Relaxed crystal structures

RuReO4 (P2/c), relaxed in r2SCAN:
{"group": "P2/c", "cell": {"a": 4.713, "b": 5.583, "c": 4.72, "beta": 89.08}, "sites": [["Re", "2e", 0, 0.1157, 0.25], ["Ru", "2f", 0.5, 0.6171, 0.25], ["O", "4g", 0.2443, 0.3599, 0.0904], ["O", "4g", 0.2504, 0.8655, 0.0911]]}

LiRe2O6 (Immm), relaxed in r2SCAN:
{"group": "Immm", "cell": {"a": 7.377, "b": 7.43, "c": 7.405}, "sites": [["Li", "2b", 0, 0.5, 0.5], ["Li", "2d", 0.5, 0, 0.5], ["Re", "8k", 0.25, 0.25, 0.25], ["O", "8l", 0, 0.2141, 0.286], ["O", "8m", 0.2891, 0, 0.2029], ["O", "8n", 0.2054, 0.2927, 0]]}

ReO3 (Pmmm), relaxed in r2SCAN:
{"group": "Pmmm", "cell": {"a": 9.998, "b": 7.348, "c": 3.746}, "sites": [["Re", "1a", 0, 0, 0], ["Re", "4y", 0.3162, 0.2505, 0], ["O", "4y", 0.1326, 0.1798, 0], ["O", "2i", 0.353, 0, 0], ["O", "2k", 0.2792, 0.5, 0], ["O", "2o", 0.5, 0.2969, 0], ["O", "1c", 0, 0, 0.5], ["O", "4z", 0.3153, 0.2516, 0.5]]}
